Relaxed surfaces of CsNb3SnSb4 (P6/mmm)

Miller indices refer to the conventional cell with roughly a = 5.8 Å, c = 9.2 Å. A slab's termination, or an adsorbate's site, needn't be the most stable one. Unless it was free, the lattice is the bulk crystal's, which may come from another functional.

A (0001) slab (4 Cs, 12 Nb, 16 Sb and 4 Sn atoms), relaxed in r2SCAN+rVV10:
36
Lattice="5.8166 0 0 0 10.0747 0 0 0 34.5191" pbc="T T F"
Cs 0 0 8.79
Sb 2.908 1.754 10.396
Sb 0 3.421 10.39
Sb 0 6.653 10.39
Sb 2.908 8.321 10.396
Sn 0 0 12.747
Nb 2.908 0 12.693
Nb 1.444 2.517 12.721
Nb 4.372 2.517 12.721
Nb 0 5.037 12.745
Sn 2.908 5.037 12.713
Nb 1.444 7.557 12.721
Nb 4.372 7.557 12.721
Sb 2.908 1.67 15.037
Sb 2.908 8.405 15.037
Sb 0 3.35 15.061
Sb 0 6.725 15.061
Cs 2.908 5.037 17.238
Cs 0 0 17.281
Sb 2.908 1.687 19.458
Sb 0 3.367 19.482
Sb 0 6.707 19.482
Sb 2.908 8.387 19.458
Sn 0 0 21.806
Nb 2.908 0 21.774
Nb 1.464 2.52 21.798
Nb 4.353 2.52 21.798
Nb 0 5.037 21.826
Sn 2.908 5.037 21.772
Nb 1.464 7.555 21.798
Nb 4.353 7.555 21.798
Sb 2.908 1.616 24.129
Sb 0 3.283 24.123
Sb 0 6.791 24.123
Sb 2.908 8.459 24.129
Cs 2.908 5.037 25.729

A (10-11) slab (6 Cs, 18 Nb, 24 Sb and 6 Sn atoms), relaxed in r2SCAN+rVV10:
54
Lattice="5.8166 0 0 0 20.7492 0 0 0 29.5911" pbc="T T F"
Sn 0 3.927 8.214
Nb 2.908 3.819 8.384
Sb 2.908 1.089 8.465
Sb 0 11.357 8.613
Sb 2.908 10.695 9.702
Sb 0 0.314 9.988
Nb 1.493 2.696 10.429
Nb 4.324 2.696 10.429
Cs 0 7.891 10.409
Nb 1.433 13.023 10.381
Nb 4.384 13.023 10.381
Cs 2.908 18.5 10.59
Sb 2.908 5.195 10.759
Sb 0 15.428 10.752
Sb 2.908 14.859 11.967
Sb 0 4.326 12.245
Sn 0 11.866 12.531
Nb 2.908 11.905 12.471
Nb 0 1.465 12.669
Sn 2.908 1.488 12.66
Sb 2.908 9.063 12.847
Sb 0 19.367 13.058
Sb 0 8.258 14.322
Sb 2.908 18.565 14.542
Nb 1.459 10.688 14.723
Nb 4.358 10.688 14.723
Cs 2.908 5.483 14.796
Cs 0 15.857 14.796
Nb 1.459 0.277 14.868
Nb 4.358 0.277 14.868
Sb 2.908 13.15 15.049
Sb 0 2.707 15.269
Sb 0 12.348 16.534
Sb 2.908 1.902 16.744
Nb 0 9.501 16.922
Sn 2.908 9.478 16.931
Sn 0 19.848 17.06
Nb 2.908 19.81 17.12
Sb 0 6.64 17.347
Sb 2.908 16.855 17.624
Sb 2.908 5.771 18.832
Sb 0 16.287 18.84
Cs 2.908 13.215 19.001
Cs 0 3.075 19.182
Nb 1.493 8.27 19.162
Nb 4.324 8.27 19.162
Nb 1.433 18.692 19.21
Nb 4.384 18.692 19.21
Sb 0 10.652 19.604
Sb 2.908 0.271 19.889
Sb 0 20.357 20.978
Sb 2.908 9.876 21.126
Nb 2.908 7.147 21.207
Sn 0 7.039 21.377

A (20-23) slab (6 Cs, 18 Nb, 24 Sb and 6 Sn atoms), relaxed in r2SCAN+rVV10 with the first 21 atoms held:
54
Lattice="5.8166 0 0 2.9083 23.6094 0 0 0 30.3273" pbc="T T F"
Sb 5.817 14.391 13.107
Cs 2.908 17.161 13.229
Sb 5.817 19.93 13.35
Sb 2.908 7.588 13.995
Nb 2.908 10.452 14.196
Sn 5.817 10.452 14.196
Nb 4.362 22.257 14.196
Nb 7.271 22.257 14.196
Sb 2.908 13.317 14.397
Sb 5.817 0.974 15.042
Cs 2.908 3.744 15.164
Sb 5.817 6.513 15.285
Sb 5.817 17.78 15.93
Nb 1.454 8.84 16.131
Nb 4.362 8.84 16.131
Sn 2.908 20.645 16.131
Nb 5.817 20.645 16.131
Sb 5.817 23.509 16.332
Sb 2.908 11.167 16.977
Cs 5.817 13.936 17.099
Sb 2.908 16.706 17.22
Sb 2.908 0.89 8.06
Sn 5.817 3.721 8.511
Nb 2.908 3.552 8.622
Sb 2.908 23.395 9.373
Cs 5.817 21.029 9.626
Sb 5.817 10.881 10.005
Nb 1.498 1.976 10.359
Nb 4.319 1.976 10.359
Sn 2.908 13.765 10.357
Nb 5.817 13.565 10.484
Sb 2.908 4.35 11.236
Cs 5.817 7.148 11.404
Sb 2.908 9.807 11.351
Sb 2.908 21.008 12.079
Sn 2.908 0.321 12.294
Nb 5.817 0.265 12.256
Nb 4.386 12.065 12.25
Nb 7.247 12.065 12.25
Sb 5.817 3.164 12.474
Nb 4.347 19.039 17.967
Nb 7.286 19.039 17.967
Sb 5.817 4.226 18.062
Nb 5.817 7.214 18.068
Sn 2.908 7.298 18.066
Sb 5.817 10.061 18.315
Cs 5.817 0.478 18.959
Sb 5.817 21.195 19.1
Sb 2.908 3.461 19.185
Nb 1.467 5.757 19.95
Nb 4.349 5.757 19.95
Sb 2.908 20.312 20.025
Sb 5.817 7.996 20.963
Sb 2.908 7.217 21.883

A (20-21) slab (5 Cs, 15 Nb, 20 Sb and 5 Sn atoms), relaxed in r2SCAN+rVV10 with the first 14 atoms held:
45
Lattice="5.8166 0 0 2.9083 18.8256 0 0 0 28.9517" pbc="T T F"
Sb 5.817 9.965 12.235
Sb 5.817 0.328 13.044
Cs 2.908 7.391 13.262
Sb 5.817 14.454 13.481
Sb 5.817 4.816 14.29
Nb 1.454 2.348 14.476
Nb 4.362 2.348 14.476
Sn 2.908 11.76 14.476
Nb 5.817 11.76 14.476
Sb 5.817 18.704 14.662
Sb 5.817 9.067 15.471
Cs 2.908 16.13 15.689
Sb 2.908 4.367 15.908
Sb 5.817 13.555 16.717
Sb 2.908 1.578 8.385
Cs 5.817 8.738 8.632
Sb 2.908 6.026 9.48
Sb 5.817 1.19 9.626
Sn 5.817 13.103 9.589
Nb 1.473 3.609 9.713
Nb 4.344 3.609 9.713
Nb 2.908 13.061 9.806
Sb 2.908 10.416 10.551
Sb 5.817 5.742 10.856
Cs 5.817 17.459 10.921
Sb 2.908 14.94 11.802
Nb 5.817 3.018 12.021
Nb 4.341 12.437 12.041
Nb 7.292 12.437 12.041
Sn 2.908 2.992 12.072
Nb 2.908 1.68 16.918
Sn 5.817 1.686 16.866
Nb 4.338 11.091 16.907
Nb 7.296 11.091 16.907
Sb 2.908 8.594 17.181
Cs 5.817 6.054 18.031
Sb 5.817 17.739 18.119
Sb 2.908 13.147 18.397
Nb 2.908 10.515 19.149
Nb 1.431 1.072 19.218
Nb 4.386 1.072 19.218
Sb 2.908 3.489 19.337
Sn 5.817 10.478 19.344
Sb 2.908 17.465 19.372
Sb 5.817 3.099 20.556

A (10-11) slab (3 Cs, 9 Nb, 12 Sb and 3 Sn atoms), relaxed in r2SCAN+rVV10 with the first 12 atoms held:
27
Lattice="5.8166 0 0 2.9083 10.3746 0 0 0 29.2541" pbc="T T F"
Sb 5.817 4.37 12.257
Sn 2.908 1.518 12.594
Nb 5.817 1.518 12.594
Sb 2.908 9.042 12.931
Sb 5.817 8.226 14.399
Nb 1.454 0.296 14.796
Nb 4.362 0.296 14.796
Cs 2.908 5.483 14.796
Sb 5.817 2.739 15.193
Sb 2.908 1.924 16.66
Sn 2.908 9.447 16.997
Nb 5.817 9.447 16.997
Sn 5.817 4.065 8.206
Sb 2.908 1.205 8.405
Nb 2.908 3.938 8.367
Sb 5.817 0.402 9.905
Nb 1.49 2.784 10.39
Nb 4.327 2.784 10.39
Cs 5.817 8.116 10.457
Sb 2.908 5.284 10.756
Sb 5.817 6.499 17.508
Sb 2.908 5.914 18.771
Cs 5.817 3.034 19.113
Nb 4.349 8.307 19.124
Nb 7.284 8.307 19.124
Sb 2.908 0.266 19.787
Sb 2.908 9.966 20.885

A (11-22) slab (5 Cs, 15 Nb, 20 Sb and 5 Sn atoms), relaxed in r2SCAN+rVV10:
45
Lattice="10.0747 0 0 0 10.7745 0 0 0 28.6872" pbc="T T F"
Sb 3.427 1.926 8.035
Sb 6.618 1.995 8.199
Nb 2.492 4.449 8.417
Sn 10.034 3.77 9.446
Nb 5.007 3.804 9.513
Cs 5.065 9.395 9.615
Sb 6.718 5.763 10.381
Sb 3.389 5.912 10.523
Sb 1.676 0.328 10.607
Sb 8.426 0.319 10.591
Nb 7.574 3.073 10.647
Nb 2.534 3.059 10.65
Nb 10.061 2.233 11.918
Sn 5.058 2.261 11.925
Cs 10.04 7.608 11.908
Nb 2.524 1.445 13.143
Nb 7.571 1.451 13.131
Sb 1.68 4.204 13.127
Sb 8.413 4.21 13.14
Sb 3.336 9.482 13.087
Sb 6.722 9.49 13.095
Sn 0.003 0.677 14.344
Nb 5.036 0.677 14.344
Cs 5.04 6.064 14.344
Sb 8.413 7.918 15.547
Nb 2.524 10.683 15.544
Sb 3.336 2.647 15.6
Sb 6.722 2.638 15.593
Sb 1.68 7.925 15.56
Nb 7.571 10.678 15.556
Cs 10.04 4.521 16.78
Sn 5.058 9.868 16.762
Nb 10.061 9.896 16.769
Nb 2.534 9.07 18.037
Nb 7.574 9.056 18.041
Sb 1.676 1.026 18.08
Sb 8.426 1.035 18.096
Sb 3.389 6.217 18.164
Sb 6.718 6.366 18.306
Cs 5.065 2.733 19.072
Nb 5.007 8.324 19.174
Sn 10.034 8.358 19.242
Nb 2.492 7.68 20.27
Sb 6.618 10.134 20.488
Sb 3.427 10.203 20.652

A (30-32) slab (7 Cs, 21 Nb, 28 Sb and 7 Sn atoms), relaxed in r2SCAN+rVV10 with the first 27 atoms held:
63
Lattice="5.8166 0 0 0 29.014 0 0 0 29.7859" pbc="T T F"
Sb 0 9.408 12.914
Nb 1.454 11.883 12.935
Nb 4.362 11.883 12.935
Sb 0 28.75 12.914
Sb 2.908 14.359 12.957
Sb 2.908 24.03 12.957
Cs 2.908 6.756 13.723
Sn 0 21.263 13.723
Nb 2.908 21.263 13.723
Nb 1.454 1.629 14.51
Nb 4.362 1.629 14.51
Sb 0 4.105 14.531
Sb 0 13.776 14.531
Sb 2.908 18.496 14.489
Sb 2.908 28.167 14.489
Nb 0 11.009 15.297
Sn 2.908 11.009 15.297
Cs 0 25.516 15.297
Sb 2.908 3.522 16.106
Sb 0 8.241 16.063
Sb 0 17.913 16.063
Nb 1.454 20.388 16.085
Nb 4.362 20.388 16.085
Sb 2.908 22.864 16.106
Sn 0 0.754 16.872
Nb 2.908 0.754 16.872
Cs 2.908 15.261 16.872
Sb 2.908 1.327 8.409
Cs 0 8.484 9.301
Sb 0 0.846 9.593
Sb 2.908 5.684 9.832
Nb 1.47 3.259 9.871
Nb 4.346 3.259 9.871
Sb 0 20.199 9.96
Cs 2.908 27.179 10.699
Sb 2.908 19.692 11.123
Sb 0 5.3 11.184
Sb 2.908 10.003 11.458
Nb 1.45 22.096 11.466
Nb 4.367 22.096 11.466
Sb 0 24.505 11.539
Nb 0 2.496 12.124
Sn 2.908 2.463 12.174
Cs 0 17.012 12.26
Sb 2.908 7.576 17.694
Nb 1.488 10.101 17.673
Nb 4.329 10.101 17.673
Sb 2.908 26.993 17.731
Sb 0 12.539 17.774
Sb 0 22.291 17.75
Nb 0 19.599 18.249
Cs 0 4.835 18.402
Sn 2.908 19.5 18.469
Sb 2.908 2.308 19.339
Sb 0 26.355 19.296
Nb 1.415 28.895 19.258
Nb 4.402 28.895 19.258
Sb 2.908 11.988 19.361
Nb 2.908 9.286 19.845
Sn 0 9.19 20.034
Sb 0 1.757 20.965
Nb 0 28.074 21.431
Sn 2.908 28.002 21.609

A (30-32) slab (7 Cs, 21 Nb, 28 Sb and 7 Sn atoms), relaxed in r2SCAN+rVV10 with the first 27 atoms held:
63
Lattice="5.8166 0 0 0 29.014 0 0 0 29.7859" pbc="T T F"
Nb 0 2.503 12.914
Sn 2.908 2.503 12.914
Cs 0 17.01 12.914
Sb 0 9.408 13.68
Nb 1.454 11.883 13.701
Nb 4.362 11.883 13.701
Sb 2.908 14.359 13.723
Sb 2.908 24.03 13.723
Sb 0 28.75 13.68
Cs 2.908 6.756 14.489
Sn 0 21.263 14.489
Nb 2.908 21.263 14.489
Nb 1.454 1.629 15.276
Nb 4.362 1.629 15.276
Sb 0 4.105 15.297
Sb 0 13.776 15.297
Sb 2.908 18.496 15.254
Sb 2.908 28.167 15.254
Nb 0 11.009 16.063
Sn 2.908 11.009 16.063
Cs 0 25.516 16.063
Sb 0 8.241 16.829
Sb 0 17.913 16.829
Sb 2.908 3.522 16.872
Nb 1.454 20.388 16.851
Nb 4.362 20.388 16.851
Sb 2.908 22.864 16.872
Sn 0 4.28 8.153
Nb 2.908 4.174 8.336
Sb 2.908 1.489 8.827
Sn 2.908 23.082 9.754
Nb 0 22.982 9.938
Cs 0 8.483 9.962
Sb 0 0.95 10.445
Sb 0 20.284 10.417
Nb 1.491 3.376 10.524
Nb 4.326 3.376 10.524
Sb 2.908 5.894 10.476
Sn 0 12.774 11.287
Cs 2.908 27.428 11.39
Nb 2.908 12.696 11.532
Sb 2.908 19.727 12.023
Sb 0 5.257 12.083
Sb 2.908 10 12.051
Nb 1.421 22.167 12.115
Nb 4.396 22.167 12.115
Sb 0 24.692 12.086
Sn 0 0.773 17.599
Cs 2.908 15.261 17.557
Nb 2.908 0.76 17.651
Sb 2.908 7.762 18.242
Sb 0 22.366 18.22
Nb 1.46 10.169 18.321
Nb 4.357 10.169 18.321
Sb 2.908 26.913 18.641
Sb 0 12.57 18.67
Cs 0 5.093 19.101
Sb 2.908 12.057 19.838
Sb 0 26.561 19.857
Nb 1.433 28.993 19.895
Nb 4.383 28.993 19.895
Sb 2.908 2.388 20.2
Sb 0 1.905 21.368

A (30-31) slab (7 Cs, 21 Nb, 28 Sb and 7 Sn atoms), relaxed in r2SCAN+rVV10 with the first 29 atoms held:
63
Lattice="5.8166 0 0 2.9083 27.671 0 0 0 30.414" pbc="T T F"
Sb 5.817 6.138 12.742
Sb 2.908 15.362 12.742
Nb 1.454 12.918 13.143
Nb 4.362 12.918 13.143
Cs 5.817 26.754 13.143
Sb 5.817 10.475 13.545
Sb 2.908 19.699 13.545
Sn 2.908 3.542 13.969
Nb 5.817 3.542 13.969
Sb 5.817 15.056 14.393
Sb 2.908 24.28 14.393
Cs 2.908 8.001 14.794
Nb 4.362 21.837 14.794
Nb 7.271 21.837 14.794
Sb 5.817 0.946 15.196
Sb 5.817 19.393 15.196
Sn 2.908 12.46 15.62
Nb 5.817 12.46 15.62
Sb 5.817 5.527 16.044
Sb 5.817 23.974 16.044
Nb 1.454 3.083 16.445
Nb 4.362 3.083 16.445
Cs 2.908 16.919 16.445
Sb 2.908 0.64 16.847
Sb 5.817 9.864 16.847
Sn 2.908 21.378 17.271
Nb 5.817 21.378 17.271
Sb 2.908 5.221 17.695
Sb 5.817 14.445 17.695
Cs 2.908 27.617 8.443
Sb 5.817 20.513 8.819
Sb 5.817 25.039 9.485
Nb 4.377 22.66 9.942
Nb 7.256 22.66 9.942
Sb 2.908 20.234 10.074
Cs 5.817 8.857 10.22
Sb 2.908 1.927 10.348
Sb 2.908 24.888 10.901
Sb 2.908 6.371 11.224
Nb 1.452 4 11.586
Nb 4.364 4 11.586
Cs 5.817 17.81 11.635
Sb 5.817 1.581 11.735
Sb 2.908 10.813 12.012
Nb 2.908 22.284 12.293
Sn 5.817 22.262 12.348
Nb 1.481 12.001 18.099
Nb 4.336 12.001 18.099
Cs 2.908 25.724 18.066
Sb 2.908 9.512 18.567
Sb 5.817 18.798 18.599
Nb 2.908 2.673 18.708
Sn 5.817 2.618 18.942
Sb 2.908 14.161 19.421
Sb 5.817 23.345 19.419
Nb 4.324 20.939 19.772
Nb 7.309 20.939 19.772
Sb 2.908 18.446 20.253
Nb 2.908 11.583 20.368
Sn 5.817 11.543 20.573
Sb 2.908 23.087 21.116
Nb 2.908 20.514 22.055
Sn 5.817 20.469 22.242

A (21-32) slab (7 Cs, 21 Nb, 28 Sb and 7 Sn atoms), relaxed in r2SCAN+rVV10 with the first 25 atoms held:
63
Lattice="10.7745 0 0 -4.4943 14.0496 0 0 0 29.8627" pbc="T T F"
Nb 9.312 2.46 12.895
Nb 1.678 9.484 12.895
Sb 1.284 1.834 13.456
Sb -1.068 8.906 13.504
Nb 0.893 6.825 13.773
Cs 6.28 6.825 13.773
Sn 4.033 13.85 13.773
Sb 2.854 4.745 14.042
Sb 0.502 11.816 14.089
Nb 0.108 4.166 14.651
Nb 3.248 11.191 14.651
Sb 5.994 10.566 15.212
Sb 8.137 3.587 15.26
Cs 4.71 1.507 15.528
Nb 10.097 1.507 15.528
Sn 2.463 8.532 15.528
Sb -1.068 6.498 15.845
Sb -3.211 13.476 15.797
Nb 1.678 5.872 16.406
Nb 4.818 12.897 16.406
Sb 4.424 5.247 16.967
Sb 2.073 12.318 17.015
Sn 0.893 3.213 17.284
Cs -1.354 10.238 17.284
Nb 4.033 10.238 17.284
Sb -0.199 3.852 8.33
Sb 1.201 6.665 8.553
Nb -0.598 8.698 8.726
Cs 4.495 8.789 8.75
Nb -1.433 6.06 9.473
Sb 6.676 5.532 10.006
Sb 4.391 12.542 9.994
Sb -0.318 1.305 10.341
Nb 8.595 3.451 10.343
Sn 0.882 10.497 10.278
Cs 3.103 3.488 10.366
Sb 8.022 8.449 10.351
Nb 0.06 7.804 11.084
Nb 7.81 0.783 11.209
Sb 5.097 0.209 11.548
Sb 2.795 7.15 11.68
Nb 2.419 12.18 11.947
Sn -0.678 5.126 12.051
Cs -2.868 12.167 12.055
Sb 6.477 3.063 12.201
Sb 4.398 10.108 12.271
Sb 8.168 1.153 17.647
Sb 6.04 8.164 17.626
Nb 0.153 0.508 18.234
Nb 3.251 7.583 18.164
Sb 0.541 6.98 18.82
Sb -1.657 14.029 18.887
Cs 7.932 4.857 18.988
Nb 2.486 4.876 19.067
Sn 5.583 11.971 19.066
Sb 2.063 9.936 19.414
Sb 4.514 2.728 19.454
Nb 4.688 9.266 19.742
Nb 1.72 2.317 19.854
Sb 9.873 1.715 20.544
Sn 4.063 6.65 20.796
Sb 0.556 4.5 21.297
Nb 3.242 4.067 21.458
